Relaxed surfaces of Co3Ga2 (P4/mmm)

Miller indices refer to the conventional cell with roughly a = 2.8 Å, c = 14.6 Å. A slab's termination, or an adsorbate's site, needn't be the most stable one. Unless it was free, the lattice is the bulk crystal's, which may come from another functional.

A (110) slab (30 Co and 20 Ga atoms, net moment 27.7 μB), relaxed in RPBE:
50
Lattice="4.0667 0 0 0 14.7038 0 0 0 22.1533" pbc="T T F"
Ga 2.033 1.494 6.785
Ga 2.033 4.482 6.784
Ga 2.033 10.222 6.784
Ga 2.033 13.21 6.785
Co 0 0 7.028
Co 0 2.969 7.05
Co 0 11.735 7.05
Co 0 5.959 7.157
Co 2.033 7.352 7.197
Co 0 8.745 7.157
Ga 0 1.459 8.988
Ga 0 4.376 9.036
Ga 0 10.328 9.036
Ga 0 13.244 8.988
Co 2.033 0 9.053
Co 2.033 2.927 9.063
Co 2.033 5.904 9.077
Co 0 7.352 9.121
Co 2.033 8.8 9.077
Co 2.033 11.777 9.063
Co 0 0 11.077
Ga 2.033 1.454 11.077
Co 0 2.895 11.077
Ga 2.033 4.384 11.077
Co 0 5.888 11.077
Co 2.033 7.352 11.077
Co 0 8.816 11.077
Ga 2.033 10.32 11.077
Co 0 11.809 11.077
Ga 2.033 13.25 11.077
Co 0 7.352 13.032
Co 2.033 0 13.101
Co 2.033 2.927 13.09
Ga 0 4.376 13.118
Co 2.033 5.904 13.076
Co 2.033 8.8 13.076
Ga 0 10.328 13.118
Co 2.033 11.777 13.09
Ga 0 1.459 13.165
Ga 0 13.244 13.165
Co 0 5.959 14.996
Co 2.033 7.352 14.956
Co 0 8.745 14.996
Co 0 0 15.125
Co 0 2.969 15.103
Co 0 11.735 15.103
Ga 2.033 1.494 15.369
Ga 2.033 4.482 15.369
Ga 2.033 10.222 15.369
Ga 2.033 13.21 15.369

A (110) slab with O added as an adsorbate (60 Co, 40 Ga and 1 O atoms, net moment 55.7 μB), relaxed in RPBE with the first 60 atoms held:
101
Lattice="8.1333 0 0 0 14.7038 0 0 0 22.1533" pbc="T T F"
Ga 2.033 1.494 5.535
Ga 6.1 1.494 5.535
Ga 2.033 4.482 5.534
Ga 6.1 4.482 5.534
Ga 2.033 10.222 5.534
Ga 6.1 10.222 5.534
Ga 2.033 13.21 5.535
Ga 6.1 13.21 5.535
Co 0 0 5.778
Co 4.067 0 5.778
Co 0 2.969 5.8
Co 4.067 2.969 5.8
Co 0 11.735 5.8
Co 4.067 11.735 5.8
Co 0 5.959 5.907
Co 4.067 5.959 5.907
Co 2.033 7.352 5.947
Co 6.1 7.352 5.947
Co 0 8.745 5.907
Co 4.067 8.745 5.907
Ga 0 1.459 7.738
Ga 4.067 1.459 7.738
Ga 0 13.244 7.738
Ga 4.067 13.244 7.738
Co 2.033 0 7.803
Co 6.1 0 7.803
Co 2.033 2.927 7.813
Co 6.1 2.927 7.813
Ga 0 4.376 7.786
Ga 4.067 4.376 7.786
Co 2.033 5.904 7.827
Co 6.1 5.904 7.827
Co 2.033 8.8 7.827
Co 6.1 8.8 7.827
Ga 0 10.328 7.786
Ga 4.067 10.328 7.786
Co 2.033 11.777 7.813
Co 6.1 11.777 7.813
Co 0 7.352 7.871
Co 4.067 7.352 7.871
Co 0 0 9.827
Co 4.067 0 9.827
Ga 2.033 1.454 9.827
Ga 6.1 1.454 9.827
Co 0 2.895 9.827
Co 4.067 2.895 9.827
Ga 2.033 4.384 9.827
Ga 6.1 4.384 9.827
Co 0 5.888 9.827
Co 4.067 5.888 9.827
Co 2.033 7.352 9.827
Co 6.1 7.352 9.827
Co 0 8.816 9.827
Co 4.067 8.816 9.827
Ga 2.033 10.32 9.827
Ga 6.1 10.32 9.827
Co 0 11.809 9.827
Co 4.067 11.809 9.827
Ga 2.033 13.25 9.827
Ga 6.1 13.25 9.827
Co 2.024 0 11.848
Co 6.093 0 11.846
Co 2.025 2.911 11.831
Co 6.089 2.92 11.834
Co 6.093 5.857 11.823
Co 4.115 7.352 11.8
Co 8.048 7.352 11.758
Co 6.093 8.847 11.823
Co 2.025 11.793 11.831
Co 6.089 11.783 11.834
Ga 4.06 1.452 11.906
Ga 8.122 1.457 11.907
Ga 0.008 4.387 11.868
Ga 4.04 4.371 11.859
Co 2.021 5.967 11.859
Co 2.021 8.736 11.859
Ga 0.008 10.317 11.868
Ga 4.04 10.332 11.859
Ga 8.122 13.246 11.907
Ga 4.06 13.252 11.906
Co 4.021 5.94 13.747
Co 6.006 7.352 13.67
Co 4.021 8.764 13.747
Co 4.06 2.946 13.842
Co 8.112 2.961 13.84
Co 8.094 5.919 13.818
Co 2.035 7.352 13.849
Co 8.094 8.784 13.818
Co 8.112 11.743 13.84
Co 4.06 11.758 13.842
Co 4.049 0 13.874
Co 8.116 0 13.869
Ga 2.014 1.476 14.124
Ga 6.086 1.48 14.117
Ga 2.023 4.399 14.084
Ga 6.066 4.457 14.107
Ga 6.066 10.247 14.107
Ga 2.023 10.304 14.084
Ga 2.014 13.228 14.124
Ga 6.086 13.224 14.117
O 0.482 7.352 14.93

A (110) slab with O added as an adsorbate (60 Co, 40 Ga and 1 O atoms, net moment 53.2 μB), relaxed in RPBE with the first 60 atoms held:
101
Lattice="8.1333 0 0 0 14.7038 0 0 0 22.1533" pbc="T T F"
Ga 2.033 1.494 5.535
Ga 6.1 1.494 5.535
Ga 2.033 4.482 5.534
Ga 6.1 4.482 5.534
Ga 2.033 10.222 5.534
Ga 6.1 10.222 5.534
Ga 2.033 13.21 5.535
Ga 6.1 13.21 5.535
Co 0 0 5.778
Co 4.067 0 5.778
Co 0 2.969 5.8
Co 4.067 2.969 5.8
Co 0 11.735 5.8
Co 4.067 11.735 5.8
Co 0 5.959 5.907
Co 4.067 5.959 5.907
Co 2.033 7.352 5.947
Co 6.1 7.352 5.947
Co 0 8.745 5.907
Co 4.067 8.745 5.907
Ga 0 1.459 7.738
Ga 4.067 1.459 7.738
Ga 0 13.244 7.738
Ga 4.067 13.244 7.738
Co 2.033 0 7.803
Co 6.1 0 7.803
Co 2.033 2.927 7.813
Co 6.1 2.927 7.813
Ga 0 4.376 7.786
Ga 4.067 4.376 7.786
Co 2.033 5.904 7.827
Co 6.1 5.904 7.827
Co 2.033 8.8 7.827
Co 6.1 8.8 7.827
Ga 0 10.328 7.786
Ga 4.067 10.328 7.786
Co 2.033 11.777 7.813
Co 6.1 11.777 7.813
Co 0 7.352 7.871
Co 4.067 7.352 7.871
Co 0 0 9.827
Co 4.067 0 9.827
Ga 2.033 1.454 9.827
Ga 6.1 1.454 9.827
Co 0 2.895 9.827
Co 4.067 2.895 9.827
Ga 2.033 4.384 9.827
Ga 6.1 4.384 9.827
Co 0 5.888 9.827
Co 4.067 5.888 9.827
Co 2.033 7.352 9.827
Co 6.1 7.352 9.827
Co 0 8.816 9.827
Co 4.067 8.816 9.827
Ga 2.033 10.32 9.827
Ga 6.1 10.32 9.827
Co 0 11.809 9.827
Co 4.067 11.809 9.827
Ga 2.033 13.25 9.827
Ga 6.1 13.25 9.827
Co 2.027 0 11.847
Co 6.101 0 11.847
Co 2.046 2.905 11.836
Co 6.084 2.914 11.837
Ga 0.012 4.361 11.823
Co 4.12 7.352 11.791
Co 8.1 7.352 11.822
Ga 0.012 10.343 11.823
Co 2.046 11.799 11.836
Co 6.084 11.789 11.837
Ga 4.066 1.441 11.896
Ga 8.13 1.45 11.897
Ga 4.055 4.383 11.877
Co 6.106 5.889 11.852
Co 2.036 5.952 11.863
Co 2.036 8.751 11.863
Co 6.106 8.815 11.852
Ga 4.055 10.321 11.877
Ga 4.066 13.263 11.896
Ga 8.13 13.254 11.897
Co 4.046 6.008 13.744
Co 4.046 8.696 13.744
Co 4.055 2.906 13.845
Co 8.124 2.949 13.826
Co 8.113 5.697 13.813
Co 1.874 7.352 13.828
Co 6.212 7.352 13.772
Co 8.113 9.006 13.813
Co 4.055 11.798 13.845
Co 8.124 11.754 13.826
Co 4.058 0 13.866
Co 8.123 0 13.866
Ga 2.018 1.463 14.127
Ga 6.096 1.465 14.126
Ga 2.08 4.41 14.101
Ga 6.026 4.41 14.11
Ga 2.08 10.294 14.101
Ga 6.026 10.294 14.11
Ga 2.018 13.241 14.127
Ga 6.096 13.238 14.126
O 0.048 7.352 14.716

A (110) slab (60 Co and 40 Ga atoms, net moment 55.2 μB), relaxed in RPBE with the first 60 atoms held:
100
Lattice="8.1333 0 0 0 14.7038 0 0 0 22.1533" pbc="T T F"
Ga 2.033 1.494 5.535
Ga 6.1 1.494 5.535
Ga 2.033 4.482 5.534
Ga 6.1 4.482 5.534
Ga 2.033 10.222 5.534
Ga 6.1 10.222 5.534
Ga 2.033 13.21 5.535
Ga 6.1 13.21 5.535
Co 0 0 5.778
Co 4.067 0 5.778
Co 0 2.969 5.8
Co 4.067 2.969 5.8
Co 0 11.735 5.8
Co 4.067 11.735 5.8
Co 0 5.959 5.907
Co 4.067 5.959 5.907
Co 2.033 7.352 5.947
Co 6.1 7.352 5.947
Co 0 8.745 5.907
Co 4.067 8.745 5.907
Ga 0 1.459 7.738
Ga 4.067 1.459 7.738
Ga 0 13.244 7.738
Ga 4.067 13.244 7.738
Co 2.033 0 7.803
Co 6.1 0 7.803
Co 2.033 2.927 7.813
Co 6.1 2.927 7.813
Ga 0 4.376 7.786
Ga 4.067 4.376 7.786
Co 2.033 5.904 7.827
Co 6.1 5.904 7.827
Co 2.033 8.8 7.827
Co 6.1 8.8 7.827
Ga 0 10.328 7.786
Ga 4.067 10.328 7.786
Co 2.033 11.777 7.813
Co 6.1 11.777 7.813
Co 0 7.352 7.871
Co 4.067 7.352 7.871
Co 0 0 9.827
Co 4.067 0 9.827
Ga 2.033 1.454 9.827
Ga 6.1 1.454 9.827
Co 0 2.895 9.827
Co 4.067 2.895 9.827
Ga 2.033 4.384 9.827
Ga 6.1 4.384 9.827
Co 0 5.888 9.827
Co 4.067 5.888 9.827
Co 2.033 7.352 9.827
Co 6.1 7.352 9.827
Co 0 8.816 9.827
Co 4.067 8.816 9.827
Ga 2.033 10.32 9.827
Ga 6.1 10.32 9.827
Co 0 11.809 9.827
Co 4.067 11.809 9.827
Ga 2.033 13.25 9.827
Ga 6.1 13.25 9.827
Co 2.033 2.925 11.84
Co 6.1 2.928 11.84
Co 2.034 5.91 11.827
Co 6.099 5.899 11.824
Co 4.075 7.352 11.786
Co 8.124 7.352 11.785
Co 2.034 8.794 11.827
Co 6.099 8.805 11.824
Co 2.033 11.779 11.84
Co 6.1 11.776 11.84
Co 2.033 0 11.85
Co 6.1 0 11.85
Ga 0 1.459 11.915
Ga 4.067 1.459 11.916
Ga 0.002 4.376 11.867
Ga 4.064 4.376 11.867
Ga 0.002 10.328 11.867
Ga 4.064 10.328 11.867
Ga 0 13.244 11.915
Ga 4.067 13.244 11.916
Co 0.001 5.958 13.747
Co 4.068 5.957 13.746
Co 2.035 7.352 13.709
Co 6.101 7.352 13.701
Co 0.001 8.746 13.747
Co 4.068 8.747 13.746
Co 0 0 13.877
Co 4.068 0 13.877
Co 0.001 2.97 13.855
Co 4.066 2.97 13.855
Co 0.001 11.734 13.855
Co 4.066 11.734 13.855
Ga 2.034 1.49 14.12
Ga 6.1 1.492 14.119
Ga 2.034 4.483 14.119
Ga 6.101 4.48 14.117
Ga 2.034 10.221 14.119
Ga 6.101 10.224 14.117
Ga 2.034 13.214 14.12
Ga 6.1 13.212 14.119
